Relaxed structures from a DFT study of Sb on Al's site in GaAl7N8 (Cm)

They can include metastable forms and reference structures, such as a clean host or a free molecule. Learned potentials proposed many of the starting structures, and made any amorphous part.

A periodic cell (Al55Ga8N64Sb), relaxed in r2SCAN:
128
Lattice="-10.0192 -6.2314 0.0014 10.0192 -6.2314 -0.0014 -0.0004 -6.2314 10.7936" pbc="T T T"
Ga -4.949 -9.365 0.011
N 3.142 -6.226 0.001
Al 5.076 -6.216 0.009
N -1.879 -3.119 0.004
Al 0.029 -3.114 0
Sb 2.402 -10.958 0.932
Al -2.285 -10.889 0.906
N -0.222 -10.864 0.91
Al -7.477 -7.832 0.899
N -4.388 -7.752 0.948
Al -2.516 -7.762 0.915
N 0.631 -7.842 0.906
Al 2.527 -7.756 0.904
N 5.627 -7.766 0.944
Al 7.507 -7.809 0.913
N -4.359 -4.708 0.926
Al -2.459 -4.664 0.908
Al 2.539 -4.682 0.905
N 5.706 -4.705 0.925
N 0.639 -4.642 0.922
N 0.644 -1.575 0.91
Al -4.952 -10.905 2.688
Al -0.141 -10.903 2.744
Al -9.995 -7.777 2.694
N -6.902 -7.772 2.701
Al -5 -7.776 2.711
N -1.876 -7.801 2.703
Al 0.022 -7.806 2.691
N 3.113 -7.799 2.702
Al 5.015 -7.799 2.71
N 8.144 -7.781 2.7
Al -4.887 -4.675 2.734
N -1.873 -4.668 2.707
Al 0.03 -4.672 2.7
N 3.142 -4.678 2.696
N -2.018 -10.898 2.829
N 3.264 -10.907 2.848
N 0.642 -9.372 3.546
Al -2.526 -12.478 3.627
Al 2.507 -12.475 3.631
N 0.605 -12.441 3.588
Al -7.472 -9.352 3.596
N -4.442 -9.327 3.613
Al -2.55 -9.327 3.624
Al 2.535 -9.335 3.635
N 5.654 -9.333 3.61
Al 7.55 -9.334 3.598
N 5.609 -6.251 3.573
N -4.332 -6.245 3.576
Al -2.444 -6.24 3.605
N 0.611 -6.238 3.592
Al 2.52 -6.226 3.591
N 0.646 -3.109 3.556
Ga -5.011 -12.462 5.405
N -1.893 -12.469 5.41
Al 0.009 -12.461 5.397
N 3.07 -12.469 5.412
Ga -10.003 -9.347 5.396
N -6.908 -9.348 5.405
Al -5.004 -9.345 5.406
N -1.948 -9.335 5.408
Ga 0 -9.347 5.391
N 3.127 -9.345 5.414
Al 5.037 -9.346 5.399
N 8.085 -9.346 5.399
Ga -4.993 -6.233 5.399
N -1.878 -6.23 5.405
Al 0.026 -6.232 5.398
N 3.055 -6.231 5.398
Al -2.488 -14.015 6.301
N 0.629 -13.986 6.316
Al 2.517 -14.026 6.306
Al -7.502 -10.902 6.304
N -4.383 -10.871 6.319
Al -2.486 -10.906 6.302
N 0.627 -10.936 6.313
Al 2.518 -10.903 6.306
N 5.64 -10.873 6.314
Al 7.535 -10.908 6.3
N -4.384 -7.821 6.323
Al -2.488 -7.783 6.307
N 0.629 -7.76 6.316
Al 2.518 -7.795 6.299
N 5.637 -7.82 6.318
N 0.626 -4.705 6.328
Al 0.002 -17.139 8.108
Al -4.999 -14.018 8.091
N -1.878 -14.014 8.078
Al 0.015 -14.019 8.092
N 3.12 -14.028 8.093
N -6.888 -10.903 8.102
Al -4.978 -10.904 8.098
N -1.867 -10.903 8.092
Al 0.028 -10.905 8.095
N 3.112 -10.906 8.092
Al 5.007 -10.904 8.086
N 8.122 -10.907 8.098
Al -5.001 -7.795 8.096
N -1.878 -7.782 8.086
Al 0.018 -7.787 8.095
N 3.123 -7.801 8.08
N -4.346 -9.347 8.945
N 5.609 -9.346 8.933
Al -2.528 -15.559 8.957
N 0.602 -15.58 9.007
Al 2.501 -15.572 8.962
Al -7.48 -12.484 8.954
N -4.367 -12.463 8.972
Al -2.47 -12.461 8.976
N 0.644 -12.466 8.956
Al 2.544 -12.464 8.997
N 5.582 -12.464 8.972
Al 7.477 -12.473 8.963
Al 2.523 -9.353 8.99
Al -2.45 -9.342 8.987
N 0.614 -9.344 8.994
N 0.645 -6.229 8.968
N -2.022 -15.461 10.722
N 3.157 -15.507 10.743
N -6.767 -12.585 10.711
N 7.962 -12.548 10.734
Al -0.144 -15.528 10.758
Al -4.898 -12.482 10.775
Ga 0.014 -12.461 10.791
Ga 9.903 -12.507 10.762
N -1.941 -12.446 10.791
N 3.09 -9.37 10.787
Ga -4.923 -9.339 10.784

A periodic cell (Al55Ga8N64Sb, charge -2), relaxed in r2SCAN:
128
Lattice="-10.0192 -6.2314 0.0014 10.0192 -6.2314 -0.0014 -0.0004 -6.2314 10.7936" pbc="T T T"
Ga -4.99 -9.35 0.032
N -1.936 -6.216 0.001
Ga 0.022 -6.247 0.01
Al 5.045 -6.221 0.022
N 3.124 -6.138 0.013
Al 0.008 -3.145 0.001
N 3.057 -3.09 0.018
Al -2.284 -10.896 0.909
N -0.223 -10.902 0.932
Al -2.504 -7.773 0.912
N 0.638 -7.841 0.918
Al 2.557 -7.755 0.866
Al 7.507 -7.815 0.917
Al -7.527 -7.729 0.94
N -4.364 -4.694 0.924
Al -2.48 -4.667 0.907
N 0.625 -4.653 0.933
N 5.706 -4.696 0.925
Al 2.528 -4.637 0.915
N 0.58 -1.637 0.921
N -4.372 -7.744 0.95
N 5.656 -7.744 0.967
Sb 2.246 -11.161 1.078
Al -4.956 -10.905 2.687
Al -10.017 -7.794 2.71
N -6.879 -7.817 2.729
Al -5 -7.779 2.713
N -1.87 -7.808 2.708
Al 0.031 -7.821 2.692
N 3.114 -7.783 2.7
Al 5.014 -7.797 2.707
N 8.13 -7.792 2.714
Al -4.906 -4.66 2.73
N -1.878 -4.672 2.71
Al 0.022 -4.68 2.705
N 3.137 -4.678 2.708
N -2.023 -10.906 2.838
Al -0.142 -10.948 2.77
N 3.303 -10.872 2.961
Al 2.458 -12.457 3.525
Al -2.532 -12.486 3.639
Al -7.474 -9.357 3.6
N 0.636 -9.389 3.553
N -4.432 -9.333 3.618
Al -2.547 -9.333 3.631
Al 2.545 -9.329 3.618
N 5.662 -9.321 3.621
Al 7.539 -9.34 3.606
N -4.326 -6.244 3.571
Al -2.451 -6.246 3.603
N 0.606 -6.246 3.6
Al 2.52 -6.23 3.585
N 5.604 -6.247 3.583
N 0.638 -3.127 3.57
N 0.534 -12.484 3.652
N -1.923 -12.476 5.435
Al -0.019 -12.479 5.429
N 3.033 -12.467 5.364
Ga 4.983 -12.467 5.377
N -6.918 -9.356 5.402
Ga 0 -9.357 5.396
N 8.073 -9.357 5.409
Al -5.014 -9.339 5.407
N -1.952 -9.336 5.419
N 3.11 -9.328 5.422
Al 5.016 -9.347 5.397
N -1.883 -6.231 5.407
Al 0.019 -6.237 5.403
N 3.046 -6.226 5.398
Ga 5 -6.232 5.41
Ga 0.004 -3.127 5.406
Al -2.504 -14.027 6.317
N 0.605 -14.002 6.326
Al 2.496 -14.01 6.262
Al -7.508 -10.898 6.311
N -4.393 -10.869 6.317
Al -2.501 -10.906 6.314
N 0.616 -10.945 6.321
Al 2.512 -10.91 6.287
N 5.618 -10.878 6.315
Al 7.513 -10.916 6.308
N -4.395 -7.814 6.32
Al -2.505 -7.78 6.311
N 0.621 -7.764 6.318
Al 2.512 -7.79 6.303
N 5.624 -7.826 6.328
N 0.617 -4.716 6.337
N 3.098 -13.988 8.005
Al -0.004 -17.141 8.121
Al -5.011 -14.016 8.105
N -1.88 -14.021 8.088
Al 0.02 -14.035 8.108
Al 4.984 -14.035 8.105
N -6.887 -10.891 8.087
Al -4.982 -10.895 8.105
N -1.855 -10.912 8.094
Al 0.037 -10.914 8.103
N 3.097 -10.892 8.088
Al 4.989 -10.904 8.094
N 8.107 -10.913 8.104
N -1.875 -7.783 8.084
Al 0.018 -7.788 8.1
N 3.113 -7.792 8.073
N -4.314 -9.351 8.913
N 5.604 -9.347 8.948
Al -2.525 -15.562 8.982
N 0.602 -15.59 9.002
Al 2.526 -15.534 8.968
Al -7.473 -12.458 8.964
N -4.356 -12.46 8.965
Al -2.47 -12.464 8.982
N 0.642 -12.474 8.965
Al 2.555 -12.471 9.002
N 5.568 -12.465 8.978
Al 7.46 -12.483 8.967
Al -2.453 -9.348 8.981
N 0.605 -9.349 8.996
Al 2.519 -9.335 9.008
N 0.639 -6.235 8.974
N 3.287 -15.165 10.533
N -6.742 -12.638 10.644
N -1.979 -15.474 10.735
N 7.96 -12.554 10.732
Al -0.062 -15.568 10.783
Al -4.919 -12.465 10.774
N -1.891 -9.364 10.792
Ga -4.966 -9.308 10.766
Ga -0.121 -6.316 10.777

A periodic cell (Al55Ga8N64Sb, charge -1, atomic moments summing to 0.5 μB), relaxed in r2SCAN:
128
Lattice="-10.0192 -6.2314 0.0014 10.0192 -6.2314 -0.0014 -0.0004 -6.2314 10.7936" pbc="T T T"
Ga -4.958 -9.36 0.017
Ga 0.022 -6.24 0
N 3.14 -6.214 0.007
Al 5.073 -6.217 0.016
Ga -4.941 -3.105 0.006
N -1.878 -3.122 0.003
Sb 2.291 -11.095 0.836
Al -2.284 -10.887 0.913
N -0.237 -10.872 0.925
Al -7.48 -7.816 0.907
Al -2.502 -7.767 0.915
N 0.636 -7.846 0.911
Al 2.543 -7.761 0.91
Al 7.511 -7.808 0.915
N -4.349 -4.713 0.923
Al -2.461 -4.666 0.908
Al 2.54 -4.679 0.91
N 5.708 -4.702 0.928
N 0.639 -4.648 0.924
N 0.629 -1.595 0.907
N -4.366 -7.759 0.953
N 5.642 -7.756 0.955
Al -4.951 -10.901 2.692
Al -9.995 -7.776 2.695
N -6.892 -7.78 2.705
Al -4.998 -7.771 2.709
N -1.872 -7.798 2.707
Al 0.026 -7.807 2.693
N 3.115 -7.775 2.714
Al 5.016 -7.791 2.713
N 8.145 -7.78 2.704
Al -4.918 -4.659 2.721
N -1.868 -4.665 2.707
Al 0.031 -4.67 2.701
N 3.142 -4.67 2.703
N -2.017 -10.896 2.839
Al -0.13 -10.916 2.753
N 3.266 -10.856 2.853
N 0.639 -9.371 3.547
Al -2.523 -12.476 3.632
N 0.583 -12.452 3.609
Al 2.496 -12.433 3.561
Al -7.469 -9.341 3.599
N -4.438 -9.322 3.617
Al -2.548 -9.325 3.628
Al 2.542 -9.332 3.619
N 5.662 -9.323 3.609
Al 7.548 -9.333 3.597
N -4.336 -6.235 3.569
Al -2.451 -6.234 3.601
N 0.611 -6.235 3.595
Al 2.521 -6.217 3.596
N 5.611 -6.244 3.58
N 0.647 -3.11 3.558
Ga -5.014 -12.458 5.41
N -1.9 -12.469 5.419
Al 0.005 -12.465 5.403
N 3.054 -12.467 5.386
Ga -10.005 -9.345 5.398
N -6.91 -9.346 5.408
Al -5.008 -9.34 5.408
N -1.951 -9.331 5.413
Ga 0.001 -9.347 5.387
N 3.119 -9.335 5.413
Al 5.026 -9.344 5.391
N 8.083 -9.346 5.4
Ga -5.013 -6.227 5.384
N -1.884 -6.228 5.404
Al 0.021 -6.23 5.398
N 3.052 -6.223 5.403
Al -2.495 -14.017 6.305
N 0.626 -13.987 6.318
Al 2.515 -14.019 6.302
Al -7.503 -10.895 6.313
N -4.384 -10.865 6.321
Al -2.489 -10.903 6.305
N 0.622 -10.935 6.313
Al 2.516 -10.903 6.292
N 5.63 -10.871 6.312
Al 7.525 -10.906 6.299
N -4.394 -7.813 6.324
Al -2.499 -7.779 6.308
N 0.622 -7.76 6.311
Al 2.512 -7.792 6.297
N 5.632 -7.821 6.318
N 0.622 -4.705 6.328
Al -0.003 -17.139 8.109
Al -5.008 -14.015 8.093
N -1.878 -14.014 8.077
Al 0.017 -14.022 8.092
N 3.109 -14.037 8.093
N -6.882 -10.902 8.098
Al -4.979 -10.902 8.103
N -1.864 -10.901 8.093
Al 0.031 -10.906 8.095
N 3.107 -10.908 8.087
Al 5 -10.904 8.086
N 8.113 -10.907 8.096
Al -5.015 -7.8 8.102
N -1.885 -7.785 8.085
Al 0.011 -7.793 8.089
N 3.115 -7.802 8.068
N -4.345 -9.347 8.949
N 5.607 -9.345 8.935
Al -2.526 -15.557 8.962
N 0.588 -15.577 8.994
Al 2.499 -15.593 9.017
Al -7.485 -12.475 8.96
N -4.352 -12.462 8.963
Al -2.465 -12.461 8.975
N 0.643 -12.466 8.956
Al 2.547 -12.47 9
N 5.577 -12.463 8.974
Al 7.472 -12.474 8.963
Al -2.458 -9.343 8.99
N 0.612 -9.347 8.991
Al 2.524 -9.348 8.992
N 0.629 -6.242 8.955
N -2.007 -15.465 10.723
N -6.716 -12.684 10.653
N 7.962 -12.546 10.734
Al -0.117 -15.547 10.758
N 3.187 -15.453 10.762
Al -4.887 -12.49 10.772
N -1.933 -12.447 10.791
Al 0.027 -9.356 10.792
N 3.083 -9.375 10.791
Ga -0.117 -6.284 10.76

A periodic cell (Al55Ga8N64Sb, charge +1, atomic moments summing to 0.7 μB), relaxed in r2SCAN:
128
Lattice="-10.0192 -6.2314 0.0014 10.0192 -6.2314 -0.0014 -0.0004 -6.2314 10.7936" pbc="T T T"
N 3.106 -6.239 0.003
Al 5.014 -6.235 0.001
N -1.91 -3.12 0.007
Al -2.509 -10.9 0.905
N 0.384 -10.839 0.914
Al -7.505 -7.857 0.9
N -4.381 -7.779 0.936
Al -2.503 -7.794 0.917
N 0.609 -7.824 0.92
N 5.62 -7.763 0.931
Al 7.511 -7.797 0.915
Al 2.495 -7.748 0.922
N -4.421 -4.725 0.932
Al -2.499 -4.674 0.91
Al 2.503 -4.692 0.908
N 5.62 -4.715 0.925
N 0.607 -4.641 0.923
N 0.621 -1.582 0.915
Sb 2.481 -11.011 0.951
Al 0.007 -14.015 2.7
N -1.944 -10.9 2.717
N -6.905 -7.774 2.695
Al -4.998 -7.79 2.706
N -1.89 -7.801 2.704
Al 0.001 -7.791 2.706
N 3.106 -7.791 2.706
Al 5.014 -7.789 2.71
N 8.131 -7.784 2.699
N -1.904 -4.671 2.703
Al 0.001 -4.67 2.703
N 3.107 -4.678 2.7
Al 5.009 -4.677 2.702
Al -0.076 -10.894 2.752
Al -4.913 -4.674 2.757
N 3.215 -10.878 2.91
Al -2.509 -12.469 3.605
Al 2.499 -12.491 3.649
N 0.599 -12.447 3.592
N 0.63 -9.352 3.561
Al -7.495 -9.349 3.597
N -4.431 -9.348 3.602
Al -2.534 -9.34 3.604
N 5.634 -9.329 3.61
Al 7.53 -9.336 3.6
N -4.36 -6.251 3.577
Al -2.469 -6.242 3.608
N 0.59 -6.231 3.598
Al 2.494 -6.223 3.597
N 5.622 -6.235 3.563
N 0.627 -3.11 3.557
Al 2.517 -9.3 3.669
N -1.902 -12.465 5.398
Al 0.001 -12.462 5.402
N 3.06 -12.477 5.423
N 8.072 -9.35 5.397
N -6.915 -9.35 5.399
Al -5.008 -9.35 5.401
N -1.96 -9.346 5.397
Ga -0.012 -9.347 5.407
N 3.116 -9.34 5.429
Al 5.025 -9.346 5.407
Ga -5.005 -6.24 5.41
N -1.896 -6.234 5.406
Al 0.005 -6.231 5.402
N 3.049 -6.232 5.394
Ga 5.005 -6.235 5.398
Ga 0.001 -3.116 5.397
Al -2.497 -14.021 6.301
N 0.618 -13.987 6.316
Al 2.508 -14.033 6.309
Al -7.512 -10.902 6.296
N -4.395 -10.874 6.317
Al -2.502 -10.909 6.301
N 0.62 -10.937 6.314
Al 2.513 -10.905 6.311
N 5.626 -10.876 6.321
Al 7.519 -10.91 6.301
N -4.395 -7.83 6.327
Al -2.503 -7.786 6.307
N 0.613 -7.757 6.32
Al 2.504 -7.794 6.297
N 5.633 -7.821 6.315
N 0.617 -4.705 6.324
N -1.89 -14.025 8.092
Al 0.001 -14.018 8.088
N 3.111 -14.033 8.099
N -6.901 -10.91 8.099
Al -4.992 -10.911 8.092
N -1.886 -10.908 8.092
Al 0.011 -10.907 8.092
N 3.107 -10.915 8.1
Al 5.004 -10.91 8.096
N 8.115 -10.912 8.099
Al 10.01 -10.908 8.093
Al -5.007 -7.796 8.099
N -1.898 -7.787 8.101
Al -0.003 -7.793 8.095
N 3.117 -7.823 8.065
Al 5.017 -7.8 8.085
Al 2.486 -15.577 8.946
Al -7.496 -12.507 8.908
Al -2.51 -15.578 8.979
N 0.592 -15.581 8.995
N -4.382 -12.47 8.965
Al -2.488 -12.466 8.972
N 0.623 -12.467 8.957
Al 2.521 -12.469 8.994
N 5.59 -12.47 8.993
Al 7.488 -12.467 8.98
N -4.379 -9.355 8.958
Al -2.478 -9.352 8.988
Al 2.5 -9.361 8.984
N 5.622 -9.352 8.951
N 0.593 -9.348 8.993
N 0.631 -6.231 8.96
N -6.794 -12.657 10.647
N -1.947 -15.564 10.781
Al -0.075 -15.521 10.758
N 3.078 -15.533 10.764
Al -4.907 -12.514 10.759
N -1.968 -12.463 10.791
Ga -0.01 -12.454 10.788
N 8.027 -12.475 10.784
Al 0.001 -9.351 10.79
N 3.055 -9.388 10.785
Ga 5.011 -9.362 10.79
Ga -4.952 -9.342 10.789
Ga -0.07 -6.272 10.763

A periodic cell (Al27Ga4N32Sb), relaxed in r2SCAN:
64
Lattice="-5.0094 -6.2314 -5.3961 5.0094 -6.2314 5.3961 -5.0098 -6.2314 5.3975" pbc="T T T"
Al -4.993 -7.774 -2.706
N -4.402 -9.346 -1.868
Al -7.524 -9.361 -1.823
Al -2.515 -9.334 -1.85
N -4.412 -6.21 -1.804
Al -2.494 -6.225 -1.776
Al -2.46 -3.082 -1.733
N -2.001 -9.287 -0.067
Al -0.113 -9.278 -0.051
N -6.942 -9.356 -0.009
Ga -4.957 -9.377 -0.006
Al -5.001 -6.235 0.004
N -1.958 -6.237 0.022
Ga -0.007 -6.229 -0.003
N -1.881 -3.101 0.052
N -4.352 -10.955 0.919
Al -2.397 -10.888 0.894
N 0.096 -10.814 0.891
N -4.42 -7.763 0.92
Al -2.537 -7.79 0.884
N 0.617 -7.83 0.899
Al -2.496 -4.669 0.903
N 0.622 -4.642 0.908
N 0.631 -1.57 0.906
Sb -7.601 -11.095 0.993
N -1.883 -7.838 2.64
N -6.9 -13.997 2.678
Al -4.999 -14.016 2.691
N -1.879 -14.027 2.721
Al -4.875 -10.897 2.739
Al -0.096 -10.893 2.733
Al -4.998 -7.788 2.703
Al 0.014 -7.807 2.678
N -1.893 -4.681 2.693
Al 0.007 -4.678 2.682
N -1.975 -10.913 2.76
N -6.722 -10.859 2.954
Al -2.453 -6.282 3.521
N 0.637 -6.237 3.528
N -4.417 -15.577 3.591
N -4.364 -12.495 3.575
Al -2.492 -12.49 3.625
N 0.644 -9.359 3.554
N -4.376 -9.306 3.615
Al -2.502 -9.334 3.608
N -4.361 -6.229 3.561
Al 2.509 -6.231 3.556
N -1.697 -6.453 5.206
N -1.893 -12.489 5.415
N -1.938 -9.388 5.4
Ga 0.007 -9.355 5.401
Al -4.99 -9.342 5.399
Al 0.146 -6.274 5.351
N 2.989 -6.272 5.365
Ga 4.929 -6.254 5.366
Al -2.505 -14.025 6.315
Al -2.495 -10.93 6.297
N 0.623 -10.946 6.318
Al -2.473 -7.815 6.269
N 0.648 -7.791 6.332
Al 2.517 -7.803 6.332
N -1.884 -14.026 8.098
N -1.883 -10.902 8.087
Al 0.015 -10.906 8.096

A periodic cell (Al55Ga8N64Sb, charge -2), relaxed in r2SCAN:
128
Lattice="-10.0192 -6.2314 0.0014 10.0192 -6.2314 -0.0014 -0.0004 -6.2314 10.7936" pbc="T T T"
Ga -4.982 -9.356 0.025
N 3.123 -6.262 0.02
Ga 0.007 -6.208 0.004
Al 5.052 -6.23 0.028
N 3.068 -3.195 0.007
N -1.872 -3.125 0.008
Al 0.039 -3.108 0.01
Al -2.285 -10.893 0.905
N -0.229 -10.85 0.925
Al 2.498 -7.85 0.94
Al -7.457 -7.795 0.864
Al -2.508 -7.758 0.921
N 0.586 -7.794 0.915
N 5.643 -7.777 0.948
Al 7.519 -7.805 0.91
N -4.363 -4.727 0.928
Al -2.478 -4.666 0.91
Al 2.539 -4.716 0.913
N 5.706 -4.712 0.927
N 0.636 -4.634 0.937
N 0.643 -1.584 0.922
N -4.356 -7.767 0.968
Sb 2.233 -10.676 1.128
Al -4.954 -10.909 2.688
Al -9.986 -7.766 2.695
N -6.899 -7.788 2.702
Al -5 -7.778 2.709
N -1.879 -7.793 2.717
Al 0.013 -7.797 2.708
N 3.137 -7.764 2.73
Al 5.019 -7.798 2.713
N 8.151 -7.775 2.707
Al -4.896 -4.696 2.738
N -1.872 -4.665 2.712
Al 0.027 -4.664 2.706
N 3.139 -4.679 2.709
N -2.02 -10.891 2.836
Al -0.139 -10.866 2.769
N 3.324 -10.951 2.996
Al 2.49 -9.361 3.542
Al -2.522 -12.472 3.632
Al 2.524 -12.485 3.621
N 0.604 -12.43 3.595
Al -7.468 -9.349 3.591
N -4.444 -9.333 3.621
Al -2.554 -9.322 3.636
N 0.576 -9.337 3.618
N 5.667 -9.334 3.606
Al 7.547 -9.329 3.599
N -4.311 -6.263 3.589
Al -2.443 -6.237 3.615
N 0.606 -6.223 3.606
Al 2.523 -6.225 3.594
N 5.619 -6.248 3.581
N 0.646 -3.103 3.565
N -1.895 -12.47 5.42
Al 0.012 -12.455 5.402
N 3.058 -12.488 5.427
N -6.914 -9.354 5.407
Ga -10.005 -9.342 5.403
Al -5.008 -9.345 5.41
N -1.98 -9.33 5.433
Ga -0.028 -9.332 5.429
N 3.098 -9.341 5.38
Al 5.001 -9.345 5.382
N 8.085 -9.346 5.401
Ga -5.01 -6.232 5.394
N -1.884 -6.218 5.418
Al 0.018 -6.224 5.41
N 3.045 -6.226 5.396
Ga 4.998 -6.24 5.407
Al -2.502 -14.02 6.308
N 0.626 -13.983 6.32
Al 2.515 -14.031 6.311
Al -7.505 -10.909 6.312
N -4.392 -10.875 6.318
Al -2.499 -10.907 6.313
N 0.62 -10.932 6.322
Al 2.516 -10.895 6.287
N 5.622 -10.869 6.316
Al 7.517 -10.898 6.309
N -4.394 -7.818 6.33
Al -2.503 -7.772 6.321
Al 2.5 -7.808 6.269
N 5.628 -7.829 6.321
N 0.611 -7.744 6.328
N 0.619 -4.697 6.337
N 3.1 -7.827 8.014
Al -0.004 -17.136 8.121
Al -5.032 -14.008 8.11
N -1.871 -14.014 8.078
Al 0.02 -14.019 8.1
N 3.115 -14.032 8.082
N -6.884 -10.916 8.086
Al -4.978 -10.91 8.105
N -1.849 -10.901 8.092
Al 0.043 -10.9 8.103
N 3.102 -10.914 8.088
Al 4.992 -10.905 8.095
N 8.107 -10.899 8.107
Al -5.008 -7.799 8.106
N -1.875 -7.778 8.093
Al 0.026 -7.772 8.108
N -4.332 -12.456 8.947
N -4.325 -9.349 8.933
N 5.597 -9.345 8.938
N 0.601 -15.577 9.015
Al 2.515 -15.593 8.957
Al -2.541 -15.547 8.969
Al -7.462 -12.509 8.98
Al -2.468 -12.457 8.975
N 0.642 -12.464 8.961
Al 2.547 -12.476 9.012
N 5.579 -12.466 8.984
Al 7.48 -12.474 8.982
Al -2.443 -9.343 8.989
N 0.615 -9.337 9.001
Al 2.535 -9.342 8.997
N 0.642 -6.22 8.964
N -6.672 -12.849 10.546
N -2.016 -15.46 10.726
N 3.205 -15.445 10.651
N 7.995 -12.548 10.74
Al -0.14 -15.506 10.778
Al -4.945 -12.516 10.758
N -1.944 -12.436 10.788
Ga -4.932 -9.362 10.779
Ga -0.04 -6.25 10.783

A periodic cell (Al27Ga4N32Sb, charge -2), relaxed in r2SCAN:
64
Lattice="-5.0094 -6.2314 -5.3961 5.0094 -6.2314 5.3961 -5.0098 -6.2314 5.3975" pbc="T T T"
Al -5.03 -7.787 -2.684
N -4.383 -9.35 -1.878
Al -2.524 -6.154 -1.906
Al -2.511 -9.309 -1.835
N -4.454 -6.232 -1.769
Al -2.461 -3.095 -1.77
Al -7.531 -9.401 -1.705
N -2.017 -9.225 -0.067
Ga -4.905 -9.342 0.017
Al -0.116 -9.322 -0.04
N -6.778 -9.151 -0.017
N -1.977 -6.204 -0.028
Ga -0.035 -6.237 -0.019
N -1.903 -3.105 0.04
Al -0.008 -3.124 -0.004
Sb -7.802 -11.162 0.721
N -4.28 -10.936 0.923
Al -2.277 -10.878 0.925
N -0.261 -10.871 0.923
N 0.617 -7.847 0.902
Al -2.524 -7.739 0.89
Al -2.506 -4.664 0.897
N 0.606 -4.65 0.908
N 0.585 -1.594 0.915
N -4.381 -7.716 0.957
N -6.897 -13.998 2.696
Al -5.012 -14.01 2.7
N -1.909 -14.036 2.733
Al -4.89 -10.882 2.714
Al -0.109 -10.925 2.746
Al -5.014 -7.792 2.7
N -1.892 -7.795 2.666
Al -0.002 -7.803 2.685
N -1.89 -4.665 2.681
Al -0.003 -4.67 2.686
N -2.01 -10.897 2.856
N -6.703 -10.813 2.911
N 0.622 -6.231 3.529
N -4.441 -15.564 3.593
N -4.372 -12.49 3.575
N 0.627 -9.363 3.556
N -4.383 -9.289 3.626
Al -2.515 -9.305 3.639
N -4.409 -6.243 3.553
Al -2.482 -6.213 3.591
Al 2.489 -6.227 3.562
Al -2.503 -12.489 3.654
N -1.648 -6.52 5.225
Al -0.009 -12.464 5.424
N -1.909 -12.433 5.448
N -1.963 -9.349 5.439
Ga -0.018 -9.341 5.409
Al 0.178 -6.253 5.383
N 2.927 -6.318 5.354
Ga 4.873 -6.286 5.359
Al -2.483 -13.998 6.317
Al -2.512 -10.896 6.313
N 0.61 -10.931 6.33
Al -2.501 -7.76 6.321
N 0.643 -7.8 6.348
Al 2.499 -7.824 6.349
N -1.899 -14.003 8.107
N -1.895 -10.892 8.105
Al 0.004 -10.898 8.111

A periodic cell (Al27Ga4N32Sb, charge -2), relaxed in r2SCAN:
64
Lattice="-5.0094 -6.2314 -5.3961 5.0094 -6.2314 5.3961 -5.0098 -6.2314 5.3975" pbc="T T T"
Al -5.003 -7.776 -2.696
N -4.383 -9.346 -1.873
Al -2.506 -9.326 -1.833
N -4.408 -6.227 -1.78
Al -2.507 -6.235 -1.737
Al -2.477 -3.099 -1.725
N -6.886 -9.011 -0.2
N -1.944 -9.229 -0.098
Al -4.921 -12.418 0.017
Ga -4.958 -9.416 0.023
Al -0.058 -9.306 -0.022
Al -5.012 -6.237 0.022
Ga -0.022 -6.232 0.003
Al -0.002 -3.108 0.005
N -1.964 -6.24 0.063
N -1.897 -3.092 0.071
Sb -7.197 -10.977 0.875
N -4.07 -10.936 0.946
Al -2.152 -10.89 0.913
N -0.144 -10.852 0.926
N -4.403 -7.754 0.937
Al -2.532 -7.808 0.89
N 0.618 -7.816 0.926
Al -2.5 -4.663 0.915
N 0.604 -4.64 0.917
N 0.63 -1.586 0.922
N -1.885 -7.856 2.633
N -6.909 -13.985 2.679
Al -5.009 -14.005 2.697
N -1.878 -13.969 2.655
Al -4.895 -10.905 2.684
Al -0.058 -10.897 2.745
Al -5.008 -7.794 2.7
Al 0.003 -7.797 2.704
N -1.901 -4.67 2.714
Al 0 -4.668 2.7
N -1.935 -10.902 2.861
N -6.752 -10.903 3.092
Al -2.515 -15.518 3.53
Al -2.476 -6.303 3.522
N -4.368 -6.232 3.545
N -4.417 -15.571 3.582
N -4.364 -12.495 3.589
Al -2.484 -12.471 3.642
N -4.394 -9.31 3.621
Al -2.508 -9.339 3.633
N 0.639 -9.343 3.579
N 0.618 -6.218 3.557
Al 2.499 -6.237 3.572
N -1.737 -6.649 5.147
N 3.045 -6.317 5.315
N -1.895 -12.421 5.44
N -1.949 -9.408 5.432
Ga -0.011 -9.331 5.415
Al -2.51 -13.964 6.295
Al -2.511 -10.916 6.319
N 0.623 -10.933 6.326
Al -2.499 -7.846 6.278
N 0.636 -7.765 6.34
Al 2.507 -7.763 6.299
N -1.897 -14.036 8.089
N -1.887 -10.904 8.099
Al 0.011 -10.903 8.103
Ga -0.008 -12.47 10.781
